Relaxed structures from a DFT study of an adatom of Te on free-standing monolayer 2H-WTe2

They can include metastable forms and reference structures, such as a clean host or a free molecule. Learned potentials proposed many of the starting structures, and made any amorphous part.

A slab (Te73W36, charge -2), relaxed in HSE06:
109
Lattice="21.1208 0 0 -10.5604 18.2912 0 0 0 20" pbc="T T F"
Te 8.711 17.219 6.933
Te -5.265 17.278 7.042
Te 10.573 2.027 7.091
Te 14.095 2.023 7.085
Te 3.565 2.087 7.067
Te -1.743 5.056 7.084
Te 1.774 5.124 7.106
Te 5.292 5.1 7.116
Te 8.813 5.084 7.083
Te 15.866 5.064 7.095
Te -0.002 8.121 7.116
Te 3.525 8.138 7.096
Te 10.569 8.135 7.09
Te 14.088 8.13 7.086
Te -5.281 11.181 7.084
Te -1.765 11.178 7.083
Te 5.269 11.178 7.085
Te 8.794 11.179 7.074
Te -7.046 14.248 7.057
Te -0.009 14.215 7.088
Te 3.503 14.207 7.078
Te 10.537 14.243 7.063
Te 5.246 17.25 7.086
Te -1.749 17.265 7.076
Te 0.099 2.017 7.188
Te 7.061 2.014 7.185
Te 17.631 1.962 7.199
Te 12.336 5.078 7.167
Te -3.519 8.125 7.159
Te 7.05 8.143 7.166
Te 1.752 11.179 7.161
Te 12.314 11.211 7.194
Te -3.546 14.242 7.201
Te 7.042 14.226 7.22
Te 1.752 17.257 7.167
Te -8.856 17.354 7.326
W 10.506 0.016 8.907
W 14.113 0.021 8.908
W 3.756 0.125 8.918
W 12.338 2.982 8.906
W -1.684 3.086 8.91
W 1.92 3.135 8.918
W 5.249 3.078 8.913
W 8.876 3.088 8.907
W 15.796 3.056 8.906
W 17.622 6.041 8.907
W -0.019 6.09 8.911
W 3.528 6.139 8.913
W 7.076 6.062 8.91
W 10.518 6.126 8.906
W 14.149 6.127 8.905
W 1.77 9.107 8.911
W 12.33 9.086 8.905
W -1.73 9.184 8.909
W 5.235 9.185 8.911
W 8.862 9.191 8.908
W 15.791 9.177 8.906
W -3.524 12.117 8.909
W 7.035 12.087 8.911
W -0.059 12.215 8.91
W 3.558 12.22 8.912
W -6.957 12.27 8.905
W 10.454 12.26 8.906
W 12.311 15.076 8.905
W 1.754 15.158 8.91
W -5.394 15.322 8.914
W -1.694 15.284 8.909
W 5.168 15.266 8.912
W 8.886 15.356 8.917
W 7.057 18.079 8.91
W -3.51 18.17 8.906
W 10.132 18.245 8.921
Te -8.852 17.358 10.398
Te 7.065 2.011 10.633
Te 17.627 1.963 10.619
Te 12.336 5.078 10.645
Te 12.316 11.21 10.618
Te -3.545 14.24 10.622
Te 7.04 14.224 10.608
Te 1.751 17.259 10.649
Te 0.088 2.027 10.651
Te 10.574 2.028 10.721
Te 14.094 2.024 10.729
Te -1.747 5.058 10.736
Te 1.773 5.128 10.724
Te 5.295 5.101 10.708
Te 8.816 5.083 10.732
Te 15.864 5.064 10.718
Te -3.521 8.124 10.656
Te -0.004 8.122 10.706
Te 3.526 8.139 10.728
Te 7.052 8.144 10.654
Te 10.572 8.135 10.723
Te 14.087 8.13 10.725
Te -5.285 11.181 10.73
Te -1.767 11.177 10.736
Te 1.751 11.179 10.662
Te 5.269 11.177 10.738
Te 8.798 11.18 10.744
Te -0.01 14.216 10.732
Te 3.501 14.208 10.745
Te -1.749 17.268 10.739
Te 5.244 17.252 10.735
Te 3.569 2.087 10.771
Te -7.054 14.247 10.764
Te 10.546 14.242 10.76
Te -5.256 17.281 10.788
Te 8.703 17.219 10.904
Te -8.776 17.207 13.067

A slab (Te73W36, charge -2), relaxed in HSE06:
109
Lattice="21.1208 0 0 -10.5604 18.2912 0 0 0 20" pbc="T T F"
Te -5.189 17.213 6.932
Te 8.79 17.272 7.044
Te 10.548 2.016 7.085
Te 14.07 2.021 7.092
Te -0.045 2.08 7.067
Te 5.265 5.049 7.085
Te -1.771 5.094 7.116
Te 1.747 5.118 7.107
Te 8.776 5.055 7.095
Te 15.83 5.078 7.083
Te -0.003 8.132 7.096
Te 3.524 8.115 7.116
Te 10.555 8.123 7.086
Te 14.074 8.129 7.09
Te -5.271 11.174 7.074
Te -1.746 11.172 7.084
Te 5.289 11.172 7.084
Te 8.805 11.175 7.085
Te -7.015 14.236 7.061
Te 0.02 14.202 7.078
Te 3.533 14.209 7.088
Te 10.572 14.243 7.059
Te -1.725 17.244 7.086
Te 5.273 17.259 7.077
Te 3.421 2.011 7.19
Te 7.011 1.955 7.198
Te 17.583 2.008 7.186
Te 12.307 5.071 7.167
Te -3.527 8.138 7.166
Te 7.042 8.118 7.159
Te 1.771 11.173 7.16
Te 12.33 11.205 7.195
Te -3.521 14.221 7.22
Te 7.071 14.236 7.202
Te 1.771 17.251 7.167
Te -8.74 17.349 7.328
W 10.53 0.015 8.908
W 14.138 0.011 8.907
W 20.889 0.119 8.919
W 8.845 3.047 8.907
W 12.305 2.975 8.906
W -1.727 3.073 8.914
W 1.597 3.13 8.92
W 5.206 3.079 8.911
W 15.767 3.082 8.907
W 7.022 6.035 8.907
W -0.008 6.134 8.913
W 3.541 6.084 8.911
W 10.494 6.119 8.905
W 14.124 6.12 8.906
W 17.568 6.056 8.91
W 1.753 9.101 8.911
W 12.313 9.079 8.905
W -1.713 9.181 8.91
W 5.253 9.177 8.909
W 8.852 9.171 8.906
W 15.782 9.185 8.908
W -3.512 12.081 8.911
W 7.048 12.111 8.909
W -0.036 12.214 8.911
W 3.582 12.208 8.91
W -6.931 12.255 8.907
W 10.482 12.265 8.906
W 12.336 15.072 8.907
W 1.77 15.152 8.909
W -1.646 15.26 8.911
W 5.218 15.278 8.91
W 8.918 15.316 8.915
W -5.366 15.351 8.917
W -3.536 18.074 8.911
W -6.607 18.241 8.921
W 7.034 18.164 8.908
Te -8.743 17.354 10.399
Te 7.014 1.956 10.62
Te 17.578 2.006 10.633
Te 12.306 5.071 10.645
Te 12.329 11.203 10.618
Te -3.519 14.219 10.607
Te 7.069 14.234 10.622
Te 1.772 17.253 10.649
Te 3.432 2.021 10.651
Te 10.548 2.017 10.729
Te 14.069 2.022 10.722
Te -1.773 5.097 10.709
Te 1.748 5.124 10.723
Te 5.269 5.051 10.735
Te 8.778 5.056 10.717
Te 15.827 5.078 10.733
Te -3.529 8.138 10.653
Te -0.004 8.135 10.727
Te 3.526 8.116 10.706
Te 7.044 8.118 10.656
Te 10.556 8.123 10.725
Te 14.072 8.129 10.723
Te -5.275 11.174 10.744
Te -1.746 11.172 10.738
Te 1.771 11.173 10.662
Te 5.29 11.171 10.736
Te 8.809 11.175 10.73
Te 0.022 14.202 10.744
Te 3.533 14.209 10.732
Te -1.723 17.246 10.735
Te 5.273 17.261 10.74
Te -0.049 2.081 10.773
Te -7.023 14.235 10.763
Te 10.58 14.242 10.765
Te 8.781 17.275 10.789
Te -5.18 17.214 10.906
Te -8.823 17.205 13.068

A slab (Te73W36), relaxed in rev-vdW-DF2:
109
Lattice="21.2486 0 0 -10.6243 18.4018 0 0 0 20" pbc="T T F"
Te 10.626 2.046 6.988
Te 14.165 2.046 6.988
Te -0.003 2.065 6.95
Te 3.546 2.065 6.95
Te -1.773 5.12 6.984
Te 5.316 5.12 6.984
Te 8.855 5.114 6.988
Te 15.937 5.114 6.988
Te 0.002 8.182 6.991
Te 3.54 8.182 6.991
Te 10.624 8.179 6.988
Te 14.167 8.179 6.988
Te -5.307 11.241 6.984
Te -1.768 11.247 6.991
Te 5.311 11.248 6.991
Te 8.85 11.241 6.984
Te -7.067 14.301 6.95
Te 0.001 14.311 6.991
Te 3.542 14.312 6.991
Te 10.611 14.301 6.95
Te -5.293 17.375 6.95
Te -1.763 17.38 6.984
Te 5.306 17.38 6.984
Te 8.836 17.375 6.95
Te 7.076 2.042 7.07
Te 17.715 2.042 7.07
Te 1.771 5.104 7.078
Te 12.396 5.113 7.053
Te -3.538 8.181 7.058
Te 7.081 8.181 7.058
Te 1.772 11.247 7.06
Te 12.396 11.255 7.07
Te -3.549 14.318 7.078
Te 7.092 14.318 7.078
Te -8.853 17.381 7.139
Te 1.772 17.378 7.058
W 10.58 0.027 8.827
W 14.212 0.027 8.827
W 3.696 0.09 8.81
W 21.096 0.09 8.81
W 1.772 2.968 8.824
W 12.396 3.019 8.826
W -1.695 3.104 8.822
W 5.238 3.104 8.822
W 8.904 3.097 8.825
W 15.888 3.097 8.825
W 7.084 6.083 8.827
W 17.708 6.083 8.827
W -0.058 6.165 8.828
W 3.601 6.165 8.828
W 10.582 6.16 8.826
W 14.209 6.16 8.826
W 12.396 9.145 8.825
W -1.723 9.23 8.83
W 1.771 9.151 8.831
W 5.266 9.23 8.83
W 8.9 9.228 8.827
W 15.892 9.228 8.827
W -3.544 12.203 8.828
W 7.087 12.203 8.828
W -7.014 12.316 8.822
W -0.043 12.295 8.831
W 3.586 12.295 8.831
W 10.557 12.316 8.822
W 12.396 15.159 8.81
W 1.772 15.282 8.83
W -5.398 15.386 8.824
W -1.715 15.372 8.828
W 5.258 15.372 8.828
W 8.941 15.386 8.824
W -3.547 18.321 8.822
W 7.09 18.321 8.822
Te -8.853 17.381 10.386
Te 7.075 2.041 10.576
Te 17.717 2.041 10.577
Te 1.771 5.097 10.577
Te 12.396 5.113 10.599
Te -3.541 8.18 10.598
Te 7.084 8.18 10.598
Te 1.771 11.247 10.602
Te 12.396 11.257 10.577
Te -3.554 14.322 10.577
Te 7.097 14.322 10.577
Te 1.771 17.381 10.598
Te 10.625 2.047 10.664
Te 14.167 2.047 10.664
Te -0.004 2.051 10.691
Te 3.547 2.051 10.691
Te -1.773 5.113 10.668
Te 5.316 5.113 10.668
Te 8.855 5.112 10.664
Te 15.936 5.112 10.664
Te 0.001 8.179 10.669
Te 3.542 8.179 10.669
Te 10.626 8.18 10.664
Te 14.166 8.18 10.664
Te -5.313 11.244 10.668
Te -1.77 11.248 10.669
Te 5.313 11.248 10.669
Te 8.856 11.244 10.668
Te -7.08 14.307 10.691
Te 0 14.314 10.669
Te 3.543 14.314 10.669
Te 10.623 14.307 10.691
Te -5.305 17.383 10.691
Te -1.768 17.384 10.668
Te 5.311 17.384 10.668
Te 8.848 17.383 10.691
Te -8.853 17.381 13.05

A slab (Te73W36, charge -1, net moment 1 μB), relaxed in rev-vdW-DF2:
109
Lattice="21.2486 0 0 -10.6243 18.4018 0 0 0 20" pbc="T T F"
Te 3.543 2.044 6.834
Te 7.084 2.041 6.838
Te 10.625 2.041 6.849
Te 14.166 2.04 6.835
Te 17.712 2.039 6.836
Te -1.77 5.102 6.844
Te 1.77 5.113 6.833
Te 5.309 5.11 6.848
Te 8.854 5.11 6.839
Te 12.397 5.11 6.839
Te -3.538 8.175 6.844
Te 3.539 8.182 6.838
Te 7.082 8.18 6.838
Te 10.626 8.18 6.845
Te 14.169 8.18 6.839
Te -1.771 11.245 6.845
Te 1.768 11.246 6.845
Te 5.309 11.248 6.849
Te 8.853 11.249 6.839
Te 12.398 11.248 6.839
Te -7.084 14.318 6.844
Te -3.542 14.313 6.845
Te 3.541 14.317 6.844
Te 7.079 14.315 6.835
Te -8.862 17.386 6.844
Te -1.772 17.377 6.845
Te 1.774 17.377 6.844
Te 8.851 17.387 6.836
Te -0.009 2.039 6.866
Te 15.943 5.108 6.85
Te -0.003 8.172 6.857
Te -5.31 11.247 6.853
Te -0.001 14.312 6.854
Te 10.624 14.32 6.85
Te -5.32 17.38 6.857
Te 5.326 17.387 6.869
W 15.937 3.049 8.648
W 1.789 3.078 8.642
W 8.838 15.345 8.648
W 3.526 0.01 8.663
W 7.087 0.004 8.66
W 14.156 0.008 8.662
W 17.737 0.018 8.676
W 5.315 3.056 8.654
W 8.848 3.068 8.656
W 12.402 3.067 8.655
W 19.451 3.063 8.671
W -3.529 6.134 8.661
W 0.001 6.116 8.662
W 3.533 6.142 8.654
W 7.089 6.137 8.654
W 10.625 6.129 8.654
W 14.162 6.138 8.654
W -5.31 9.194 8.659
W -1.778 9.206 8.662
W 1.776 9.203 8.66
W 5.31 9.195 8.656
W 8.849 9.204 8.654
W 12.402 9.205 8.655
W -7.088 12.273 8.659
W -3.535 12.272 8.663
W -0.002 12.262 8.663
W 3.534 12.274 8.66
W 7.086 12.274 8.655
W 10.626 12.263 8.654
W -8.847 15.346 8.661
W -5.311 15.326 8.663
W -1.777 15.336 8.663
W 1.774 15.337 8.663
W 5.314 15.322 8.662
W 0.001 18.393 8.66
W 10.608 18.381 8.671
Te -0.021 2.033 10.488
Te 7.082 2.046 10.476
Te 10.626 2.045 10.465
Te 14.171 2.048 10.477
Te 17.709 2.05 10.516
Te 3.538 2.05 10.48
Te -1.77 5.102 10.491
Te 1.774 5.106 10.48
Te 5.31 5.111 10.46
Te 8.854 5.112 10.471
Te 12.397 5.111 10.47
Te 15.939 5.101 10.461
Te -3.541 8.173 10.479
Te -0.001 8.171 10.468
Te 3.542 8.177 10.476
Te 7.083 8.179 10.471
Te 10.625 8.179 10.464
Te 14.166 8.176 10.473
Te -5.313 11.245 10.469
Te -1.771 11.245 10.481
Te 1.771 11.244 10.477
Te 5.314 11.247 10.465
Te 8.854 11.248 10.47
Te 12.393 11.248 10.473
Te -7.087 14.316 10.479
Te -3.542 14.313 10.482
Te -0.001 14.312 10.473
Te 3.543 14.314 10.48
Te 7.088 14.316 10.477
Te 10.617 14.32 10.461
Te -8.862 17.385 10.492
Te -5.32 17.383 10.468
Te -1.772 17.381 10.477
Te 1.773 17.38 10.48
Te 5.321 17.385 10.468
Te 8.858 17.378 10.516
Te 20.206 1.44 13.167

A slab (Te73W36, charge -2), relaxed in rev-vdW-DF2:
109
Lattice="21.2486 0 0 -10.6243 18.4018 0 0 0 20" pbc="T T F"
Te -5.243 17.346 6.898
Te -0.026 2.092 7.025
Te -7.066 14.33 7.021
Te 10.624 14.329 7.028
Te 8.835 17.376 6.997
Te 3.472 2.034 7.138
Te 7.06 1.997 7.141
Te 10.616 2.037 7.064
Te 14.16 2.04 7.067
Te -1.776 5.124 7.083
Te 1.765 5.14 7.074
Te 5.303 5.095 7.061
Te 8.837 5.098 7.067
Te 12.388 5.114 7.128
Te 15.933 5.115 7.053
Te -3.542 8.191 7.128
Te -0.003 8.181 7.077
Te 3.546 8.172 7.088
Te 7.084 8.178 7.121
Te 10.621 8.183 7.06
Te 14.164 8.187 7.067
Te 5.315 11.249 7.057
Te 8.856 11.248 7.058
Te -5.305 11.252 7.051
Te -1.761 11.252 7.054
Te 1.773 11.25 7.125
Te 0.008 14.305 7.052
Te 3.546 14.306 7.067
Te -1.756 17.372 7.071
Te 1.777 17.365 7.119
Te 5.305 17.377 7.056
Te 17.703 2.031 7.153
Te 12.405 11.28 7.152
Te -3.562 14.327 7.186
Te 7.107 14.327 7.163
Te -8.825 17.445 7.279
W 10.609 0.014 8.897
W 14.201 0.01 8.896
W 20.999 0.122 8.901
W 12.387 3.018 8.895
W -1.712 3.093 8.9
W 1.644 3.132 8.905
W 5.261 3.097 8.897
W 8.884 3.072 8.895
W 15.877 3.107 8.895
W 3.555 6.123 8.9
W 7.072 6.092 8.896
W 17.682 6.101 8.898
W 0.001 6.152 8.901
W 10.571 6.161 8.894
W 14.212 6.156 8.895
W -1.732 9.245 8.9
W 1.768 9.172 8.9
W 5.291 9.238 8.898
W 8.897 9.228 8.896
W 12.388 9.158 8.894
W 15.894 9.242 8.897
W -3.533 12.179 8.899
W 7.086 12.2 8.898
W -6.991 12.342 8.894
W -0.039 12.297 8.9
W 3.59 12.283 8.9
W 10.557 12.335 8.893
W 12.403 15.168 8.891
W 1.769 15.276 8.899
W -1.682 15.362 8.9
W 5.258 15.373 8.899
W 8.957 15.418 8.901
W -5.42 15.476 8.902
W -3.596 18.242 8.897
W 7.095 18.288 8.895
W -6.712 18.356 8.902
Te -8.828 17.451 10.404
Te 17.7 2.029 10.641
Te 12.404 11.28 10.638
Te -3.563 14.327 10.616
Te 7.108 14.327 10.638
Te 3.482 2.037 10.67
Te 7.062 1.997 10.651
Te 10.616 2.039 10.727
Te 14.159 2.041 10.724
Te -1.778 5.124 10.718
Te 1.766 5.142 10.732
Te 5.307 5.095 10.734
Te 8.838 5.098 10.722
Te 12.388 5.114 10.662
Te 15.931 5.114 10.739
Te -3.544 8.191 10.668
Te -0.003 8.182 10.724
Te 3.548 8.172 10.712
Te 7.086 8.178 10.673
Te 10.622 8.183 10.729
Te 14.161 8.187 10.723
Te 5.317 11.248 10.741
Te 8.861 11.249 10.734
Te -5.31 11.254 10.743
Te -1.762 11.252 10.746
Te 1.774 11.251 10.675
Te 0.009 14.306 10.747
Te 3.546 14.307 10.731
Te -1.757 17.374 10.726
Te 1.777 17.367 10.675
Te 5.306 17.38 10.738
Te -0.03 2.089 10.784
Te -7.076 14.332 10.774
Te 10.634 14.33 10.767
Te 8.831 17.381 10.805
Te -5.243 17.349 10.907
Te -8.9 17.327 13.102
